Relaxed structures: Fm-3m Ag(110) on Im-3 IrSb3(110)

11 cells of Ag(110) on 2 of IrSb3(110), with [3-3-2] along [001]; the film is strained by −3.0% and −3.0% in the plane and +3.6% along its normal. The learned potential PET-MAD placed the film on the substrate, for up to three pairs of terminations. DFT then relaxed up to 6 Å on each side of the interface, with the rest of the substrate held and the rest of the film rigid, and the same atoms of each slab alone.

The strained slab of Fm-3m Ag(110) alone (Ag88), relaxed in r2SCAN+rVV10:
88
Lattice="5.3639 7.5857 0 -10.7278 7.5857 0 0 0 24" pbc="T T F"
Ag -0.267 1.465 6.827
Ag -4.655 3.534 6.827
Ag -2.217 4.913 6.827
Ag 0.221 6.292 6.827
Ag -6.606 6.982 6.827
Ag 2.659 7.671 6.827
Ag -4.168 8.361 6.827
Ag -1.73 9.74 6.827
Ag -8.556 10.43 6.827
Ag -6.118 11.809 6.827
Ag -3.68 13.188 6.827
Ag -2.46 2.498 8.239
Ag -0.022 3.878 8.239
Ag 2.416 5.257 8.239
Ag -4.411 5.946 8.239
Ag -1.972 7.326 8.239
Ag -8.799 8.015 8.239
Ag 0.466 8.705 8.239
Ag -6.361 9.394 8.239
Ag -3.923 10.774 8.239
Ag -1.485 12.153 8.239
Ag -5.873 14.222 8.239
Ag -0.265 1.463 9.767
Ag -4.653 3.532 9.767
Ag -2.215 4.911 9.767
Ag 0.223 6.29 9.767
Ag -6.604 6.98 9.767
Ag 2.661 7.669 9.767
Ag -4.166 8.359 9.767
Ag -1.728 9.738 9.767
Ag -8.554 10.428 9.767
Ag -6.116 11.807 9.767
Ag -3.678 13.186 9.767
Ag -2.46 2.496 11.25
Ag -0.022 3.875 11.25
Ag 2.416 5.254 11.25
Ag -4.41 5.944 11.25
Ag -1.972 7.323 11.25
Ag -8.799 8.013 11.25
Ag 0.466 8.702 11.25
Ag -6.361 9.392 11.25
Ag -3.923 10.771 11.25
Ag -1.485 12.15 11.25
Ag -5.873 14.219 11.25
Ag -0.266 1.46 12.748
Ag -4.655 3.529 12.748
Ag -2.217 4.908 12.748
Ag 0.221 6.287 12.748
Ag -6.606 6.977 12.748
Ag 2.659 7.667 12.748
Ag -4.168 8.356 12.748
Ag -1.729 9.735 12.748
Ag -8.556 10.425 12.748
Ag -6.118 11.804 12.748
Ag -3.68 13.184 12.748
Ag -2.458 2.494 14.231
Ag -0.019 3.873 14.231
Ag 2.419 5.252 14.231
Ag -4.408 5.942 14.231
Ag -1.97 7.321 14.231
Ag -8.797 8.011 14.231
Ag 0.468 8.7 14.231
Ag -6.359 9.39 14.231
Ag -3.92 10.769 14.231
Ag -1.482 12.148 14.231
Ag -5.871 14.217 14.231
Ag -0.266 1.456 15.761
Ag -4.655 3.525 15.761
Ag -2.217 4.904 15.761
Ag 0.222 6.283 15.761
Ag -6.605 6.973 15.761
Ag 2.66 7.662 15.761
Ag -4.167 8.352 15.761
Ag -1.729 9.731 15.761
Ag -8.556 10.421 15.761
Ag -6.118 11.8 15.761
Ag -3.68 13.179 15.761
Ag -2.46 2.488 17.173
Ag -0.022 3.867 17.173
Ag 2.416 5.246 17.173
Ag -4.411 5.936 17.173
Ag -1.972 7.315 17.173
Ag -8.799 8.005 17.173
Ag 0.466 8.694 17.173
Ag -6.361 9.384 17.173
Ag -3.923 10.763 17.173
Ag -1.485 12.143 17.173
Ag -5.873 14.211 17.173
